Computed properties of Sc3TlO (Pm-3m)

This crystal was built from Sc3InO (Pm-3m; itself a constructed crystal) by replacing In by Tl.

Method
We optimised the atoms and lattice with plane-wave r2SCAN in VASP, keeping the symmetry. For comparison we relaxed it with the hybrid HSE06 (VASP), PBEsol (VASP) and the machine-learned potential MACE-MPA-0.

Computing times, on virtual CPUs of a shared AMD EPYC server
Method | k-points | One run
r2SCAN (VASP) | 8×8×8 | 2.5 min on 1 CPU
PBEsol (VASP) | 8×8×8 | 62 s on 1 CPU
LAK (VASP) | 8×8×8 | 2.6 min on 2 CPUs
MS1 (VASP) | 8×8×8 | 3.5 min on 1 CPU
HSE06 (VASP) | 8×8×8 | 15 min on 16 CPUs
MACE-MPA-0 | n/a | under 1 s on 1 CPU
One run is the wall time to compute the 5-atom cell from scratch, at fixed geometry with those k-points, plus any analysis of its bands, orbitals and charges, which differs between methods. HSE06 (VASP) takes its exact exchange from every second k-point along each axis.

HSE06 tends to make a metal's bands too wide and its moments too large, so a GGA is often nearer to measurement. The density of states is a broadened average over interpolated bands, and can be 20% or more from the value at the Fermi level itself.

Structure
{"space_group": "Pm-3m (No. 221)", "abc_angstrom": [4.443, 4.443, 4.443], "angles": [90, 90, 90], "sites": [["O", "1b", 0.5, 0.5, 0.5], ["Sc", "3c", 0, 0.5, 0.5], ["Tl", "1a", 0, 0, 0]]}

Properties
Property | Method and value
Formation energy (eV/atom) | r2SCAN gives −1.557, HSE06 gives −1.463, PBEsol gives −1.538, MACE-MPA-0 gives −1.460
Volume per atom (Å³) | r2SCAN gives 17.54, HSE06 gives 17.47, PBEsol gives 17.04, MACE-MPA-0 gives 17.99
Bulk modulus (GPa) | r2SCAN gives 108, PBEsol gives 110, MACE-MPA-0 gives 96
Density of states at E_F (states/eV per atom) | r2SCAN gives 0.64, HSE06 gives 0.46, PBEsol gives 0.61
Shear modulus (GPa) | r2SCAN gives 68, PBEsol gives 70, MACE-MPA-0 gives 57
Debye temperature from elasticity (K) | r2SCAN gives 403, PBEsol gives 407, MACE-MPA-0 gives 372
Highest phonon at Γ (cm⁻¹) | PBEsol gives 468, MACE-MPA-0 gives 350

It has no band gap in r2SCAN, and the states at the Fermi level are mainly Sc d. It has none in HSE06 either.

Stability
At 0 K, PBEsol finds no imaginary vibration at the zone centre.